Relaxed crystal structures

Mg2CdTe3 (Cc), relaxed in HSE06+D3:
{"group": "Cc", "cell": {"a": 7.803, "b": 13.534, "c": 7.81, "beta": 109.09}, "sites": [["Mg", "4a", 0, 0.083, 0], ["Mg", "4a", 0.0016, 0.2494, 0.5004], ["Cd", "4a", 0.0011, 0.4158, 1.0013], ["Te", "4a", 0.3725, 0.0858, 0.1223], ["Te", "4a", 0.374, 0.253, 0.6283], ["Te", "4a", 0.3806, 0.4167, 0.1278]]}

Mg2CdTe3 (Cc), relaxed in r2SCANh:
{"group": "Cc", "cell": {"a": 7.939, "b": 13.753, "c": 7.944, "beta": 109.23}, "sites": [["Mg", "4a", 0, 0.0831, 0], ["Mg", "4a", 0.0013, 0.2494, 0.5004], ["Cd", "4a", 0.0007, 0.4161, 0.0012], ["Te", "4a", 0.373, 0.0854, 0.1229], ["Te", "4a", 0.3742, 0.2524, 0.6277], ["Te", "4a", 0.3795, 0.4167, 0.1272]]}

KDyTe2 (R-3m), relaxed in HSE06+D3:
{"group": "R-3m", "cell": {"a": 4.377, "c": 23.939}, "sites": [["K", "3a", 0, 0, 0], ["Dy", "3b", 0, 0, 0.5], ["Te", "6c", 0, 0, 0.2382]]}

Li2SrGeTe4 (I-42m), relaxed in HSE06+D3:
{"group": "I-42m", "cell": {"a": 7.378, "c": 8.281}, "sites": [["Li", "4d", 0, 0.5, 0.25], ["Sr", "2a", 0, 0, 0], ["Ge", "2b", 0, 0, 0.5], ["Te", "8i", 0.203, 0.203, 0.3273]]}

MgHg4Te5 (I-4m2), relaxed in HSE06+D3:
{"group": "I-4m2", "cell": {"a": 4.555, "c": 31.993}, "sites": [["Mg", "2a", 0, 0, 0], ["Hg", "4e", 0, 0, 0.1996], ["Hg", "4e", 0, 0, 0.4012], ["Te", "2c", 0, 0.5, 0.25], ["Te", "4f", 0, 0.5, 0.0479], ["Te", "4f", 0, 0.5, 0.6492]]}

SrCuScTe3 (Cmcm), relaxed in HSE06+D3:
{"group": "Cmcm", "cell": {"a": 4.168, "b": 13.966, "c": 10.693}, "sites": [["Sr", "4c", 0, 0.2431, 0.25], ["Cu", "4c", 0, 0.5329, 0.25], ["Sc", "4a", 0, 0, 0], ["Te", "4c", 0, 0.9221, 0.25], ["Te", "8f", 0, 0.3601, 0.5516]]}
